Relaxed structures from a DFT study of AlMe2Cl adsorbed on Ru(0001), with a quarter layer of O in hcp hollows (2×2)

They can include metastable forms and reference structures, such as a clean host or a free molecule. Learned potentials proposed many of the starting structures, and made any amorphous part.

A slab (AlC2ClH6O4Ru64), relaxed in r2SCAN+rVV10 with the first 32 atoms held:
78
Lattice="10.788 0 0 -5.394 9.3427 0 0 0 28" pbc="T T F"
Ru 0 1.557 5
Ru 2.697 1.557 5
Ru 5.394 1.557 5
Ru 8.091 1.557 5
Ru -1.349 3.893 5
Ru 1.349 3.893 5
Ru 4.045 3.893 5
Ru 6.743 3.893 5
Ru -2.697 6.229 5
Ru 0 6.229 5
Ru 2.697 6.229 5
Ru 5.394 6.229 5
Ru -4.045 8.564 5
Ru -1.349 8.564 5
Ru 1.349 8.564 5
Ru 4.045 8.564 5
Ru 1.349 0.779 7.126
Ru 4.045 0.779 7.126
Ru 6.743 0.779 7.126
Ru 9.44 0.779 7.126
Ru 0 3.114 7.126
Ru 2.697 3.114 7.126
Ru 5.394 3.114 7.126
Ru 8.091 3.114 7.126
Ru -1.349 5.45 7.126
Ru 1.349 5.45 7.126
Ru 4.045 5.45 7.126
Ru 6.743 5.45 7.126
Ru -2.697 7.786 7.126
Ru 0 7.786 7.126
Ru 2.697 7.786 7.126
Ru 5.394 7.786 7.126
Ru 0.006 1.556 9.222
Ru 5.401 1.555 9.212
Ru -2.689 6.224 9.216
Ru 2.703 6.224 9.216
Ru 2.708 1.532 9.261
Ru 8.089 1.532 9.262
Ru -1.32 3.902 9.267
Ru 1.324 3.906 9.264
Ru 4.071 3.905 9.277
Ru 6.72 3.908 9.273
Ru 0.005 6.198 9.275
Ru 5.397 6.208 9.279
Ru -4.02 8.569 9.264
Ru -1.37 8.578 9.271
Ru 1.374 8.574 9.276
Ru 4.024 8.573 9.262
Ru 1.448 0.741 11.332
Ru 9.352 0.745 11.33
Ru 2.689 3.111 11.266
Ru 8.099 3.111 11.266
Ru -0.001 7.783 11.272
Ru 5.394 7.813 11.308
Ru 3.968 0.737 11.359
Ru 6.829 0.732 11.36
Ru 0.001 3.195 11.367
Ru 5.394 3.203 11.363
Ru -1.26 5.394 11.364
Ru 1.268 5.399 11.363
Ru 4.126 5.393 11.361
Ru 6.672 5.397 11.358
Ru -2.684 7.878 11.355
Ru 2.685 7.878 11.357
O 5.4 1.544 12.483
O -2.679 6.229 12.473
O 2.692 6.227 12.473
O 0.008 1.513 12.617
Cl 5.385 7.945 13.756
Al 0.036 0.868 14.342
H 2.598 0.738 14.501
H 8.268 0.877 14.571
C 1.806 1.233 15.072
H 2.022 2.307 15.058
C 9.103 1.284 15.151
H 8.952 2.368 15.217
H 1.904 0.902 16.11
H 9.012 0.887 16.166

A slab (AlC2ClH6O4Ru64), relaxed in r2SCAN+rVV10 with the first 32 atoms held:
78
Lattice="10.788 0 0 -5.394 9.3427 0 0 0 28" pbc="T T F"
Ru 0 1.557 5
Ru 2.697 1.557 5
Ru 5.394 1.557 5
Ru 8.091 1.557 5
Ru -1.349 3.893 5
Ru 1.349 3.893 5
Ru 4.045 3.893 5
Ru 6.743 3.893 5
Ru -2.697 6.229 5
Ru 0 6.229 5
Ru 2.697 6.229 5
Ru 5.394 6.229 5
Ru -4.045 8.564 5
Ru -1.349 8.564 5
Ru 1.349 8.564 5
Ru 4.045 8.564 5
Ru 1.349 0.779 7.126
Ru 4.045 0.779 7.126
Ru 6.743 0.779 7.126
Ru 9.44 0.779 7.126
Ru 0 3.114 7.126
Ru 2.697 3.114 7.126
Ru 5.394 3.114 7.126
Ru 8.091 3.114 7.126
Ru -1.349 5.45 7.126
Ru 1.349 5.45 7.126
Ru 4.045 5.45 7.126
Ru 6.743 5.45 7.126
Ru -2.697 7.786 7.126
Ru 0 7.786 7.126
Ru 2.697 7.786 7.126
Ru 5.394 7.786 7.126
Ru 5.391 1.55 9.226
Ru 0.011 1.552 9.244
Ru -2.692 6.234 9.231
Ru 2.705 6.226 9.213
Ru 2.697 1.534 9.262
Ru 8.095 1.528 9.261
Ru -1.326 3.911 9.252
Ru 1.332 3.91 9.26
Ru 4.064 3.899 9.282
Ru 6.717 3.905 9.267
Ru 0.008 6.203 9.267
Ru 5.395 6.199 9.274
Ru -4.018 8.569 9.252
Ru -1.367 8.576 9.252
Ru 1.382 8.577 9.27
Ru 4.024 8.58 9.263
Ru 4.007 0.737 11.327
Ru 2.674 3.103 11.33
Ru 8.097 3.111 11.257
Ru -0.017 3.236 11.32
Ru 1.274 5.423 11.349
Ru -2.682 7.843 11.343
Ru 0.013 7.788 11.261
Ru 5.388 7.787 11.261
Ru 1.431 0.703 11.37
Ru 6.836 0.73 11.367
Ru 9.359 0.742 11.361
Ru 5.409 3.2 11.356
Ru -1.258 5.397 11.354
Ru 4.133 5.411 11.358
Ru 6.661 5.398 11.358
Ru 2.703 7.881 11.363
O 5.411 1.551 12.491
O -2.682 6.194 12.478
O 2.7 6.235 12.489
O -0.026 1.66 12.614
H 3.299 3.47 13.142
Cl -3.46 9.141 13.833
C 2.532 3.151 13.909
Al 1.018 1.879 14.083
H 2.205 4.11 14.321
H 3.236 2.694 14.622
C -0.018 2.018 15.714
H 10.03 1.217 15.792
H -0.56 2.968 15.752
H 0.611 1.971 16.607

A slab (AlC2ClH6O4Ru64), relaxed in rev-vdW-DF2 with the first 32 atoms held:
78
Lattice="10.8452 0 0 -5.4226 9.3922 0 0 0 28.1484" pbc="T T F"
Ru 0 1.565 5.027
Ru 2.711 1.565 5.027
Ru 5.423 1.565 5.027
Ru 8.134 1.565 5.027
Ru -1.356 3.914 5.027
Ru 1.356 3.914 5.027
Ru 4.066 3.914 5.027
Ru 6.779 3.914 5.027
Ru -2.711 6.262 5.027
Ru 0 6.262 5.027
Ru 2.711 6.262 5.027
Ru 5.423 6.262 5.027
Ru -4.066 8.609 5.027
Ru -1.356 8.609 5.027
Ru 1.356 8.609 5.027
Ru 4.066 8.609 5.027
Ru 1.356 0.783 7.164
Ru 4.066 0.783 7.164
Ru 6.779 0.783 7.164
Ru 9.49 0.783 7.164
Ru 0 3.131 7.164
Ru 2.711 3.131 7.164
Ru 5.423 3.131 7.164
Ru 8.134 3.131 7.164
Ru -1.356 5.479 7.164
Ru 1.356 5.479 7.164
Ru 4.066 5.479 7.164
Ru 6.779 5.479 7.164
Ru -2.711 7.827 7.164
Ru 0 7.827 7.164
Ru 2.711 7.827 7.164
Ru 5.423 7.827 7.164
Ru 2.719 1.543 9.312
Ru 8.139 1.539 9.314
Ru 0.004 1.561 9.271
Ru 5.43 1.562 9.267
Ru -1.337 3.928 9.309
Ru 1.339 3.928 9.31
Ru 4.085 3.921 9.326
Ru 6.755 3.925 9.32
Ru 0.003 6.236 9.322
Ru 5.424 6.235 9.323
Ru -2.706 6.258 9.263
Ru 2.718 6.26 9.267
Ru -4.043 8.614 9.308
Ru -1.377 8.622 9.317
Ru 1.383 8.621 9.321
Ru 4.045 8.624 9.311
Ru 8.14 3.126 11.327
Ru 0.002 7.83 11.333
Ru 5.422 7.836 11.327
Ru 1.432 0.719 11.392
Ru 3.995 0.727 11.415
Ru 6.87 0.735 11.423
Ru 9.426 0.747 11.427
Ru 2.688 3.118 11.373
Ru -0.016 3.217 11.388
Ru 5.433 3.217 11.418
Ru -1.273 5.429 11.419
Ru 1.271 5.447 11.415
Ru 4.156 5.44 11.421
Ru 6.704 5.437 11.422
Ru -2.715 7.913 11.418
Ru 2.715 7.921 11.422
O 5.432 1.551 12.54
O 2.711 6.267 12.541
O -2.697 6.263 12.55
O 0.043 1.583 12.69
Cl 2.581 3.059 13.818
Al 0.604 1.915 14.436
H -0.644 4.17 14.613
H -3.485 9.102 14.623
C 1.163 0.213 15.225
C -0.601 3.247 15.214
H -1.629 2.853 15.286
H -5.113 8.912 15.311
H 1.574 0.351 16.238
H -0.289 3.531 16.231

A slab (AlC2ClH6O4Ru64), relaxed in vdW-DF2 with the first 32 atoms held:
78
Lattice="11.1785 0 0 -5.5893 9.6809 0 0 0 29.0136" pbc="T T F"
Ru 0 1.613 5.181
Ru 2.795 1.613 5.181
Ru 5.589 1.613 5.181
Ru 8.384 1.613 5.181
Ru -1.398 4.034 5.181
Ru 1.398 4.034 5.181
Ru 4.191 4.034 5.181
Ru 6.987 4.034 5.181
Ru -2.795 6.455 5.181
Ru 0 6.455 5.181
Ru 2.795 6.455 5.181
Ru 5.589 6.455 5.181
Ru -4.191 8.874 5.181
Ru -1.398 8.874 5.181
Ru 1.398 8.874 5.181
Ru 4.191 8.874 5.181
Ru 1.398 0.807 7.384
Ru 4.191 0.807 7.384
Ru 6.987 0.807 7.384
Ru 9.782 0.807 7.384
Ru 0 3.227 7.384
Ru 2.795 3.227 7.384
Ru 5.589 3.227 7.384
Ru 8.384 3.227 7.384
Ru -1.398 5.647 7.384
Ru 1.398 5.647 7.384
Ru 4.191 5.647 7.384
Ru 6.987 5.647 7.384
Ru -2.795 8.068 7.384
Ru 0 8.068 7.384
Ru 2.795 8.068 7.384
Ru 5.589 8.068 7.384
Ru 5.596 1.611 9.543
Ru -2.791 6.45 9.538
Ru 2.801 6.452 9.543
Ru 0.003 1.609 9.552
Ru 2.803 1.589 9.603
Ru 8.391 1.58 9.604
Ru 4.21 4.042 9.622
Ru 6.957 4.048 9.609
Ru -1.375 4.051 9.595
Ru 1.38 4.05 9.6
Ru 0.003 6.424 9.61
Ru 5.59 6.421 9.613
Ru -4.164 8.88 9.595
Ru -1.423 8.889 9.605
Ru 1.43 8.889 9.611
Ru 4.165 8.893 9.599
Ru 1.491 0.729 11.741
Ru 2.765 3.211 11.723
Ru 8.391 3.222 11.666
Ru -0.02 3.334 11.736
Ru 0.002 8.07 11.672
Ru 5.588 8.079 11.667
Ru 4.106 0.74 11.768
Ru 7.096 0.752 11.78
Ru 9.703 0.762 11.79
Ru 5.6 3.329 11.773
Ru -1.302 5.589 11.774
Ru 1.297 5.608 11.769
Ru 4.295 5.601 11.777
Ru 6.899 5.597 11.777
Ru -2.8 8.168 11.771
Ru 2.801 8.18 11.779
O 5.599 1.595 12.876
O -2.778 6.456 12.891
O 2.791 6.461 12.878
O 0.056 1.638 13.057
Cl 2.589 3.107 14.286
Al 0.561 1.935 14.838
H -0.71 4.186 15.073
H -3.721 9.385 15.075
C 1.087 0.216 15.645
C -0.667 3.25 15.639
H 9.491 2.85 15.69
H 5.818 9.218 15.708
H 1.464 0.353 16.664
H -0.37 3.502 16.662
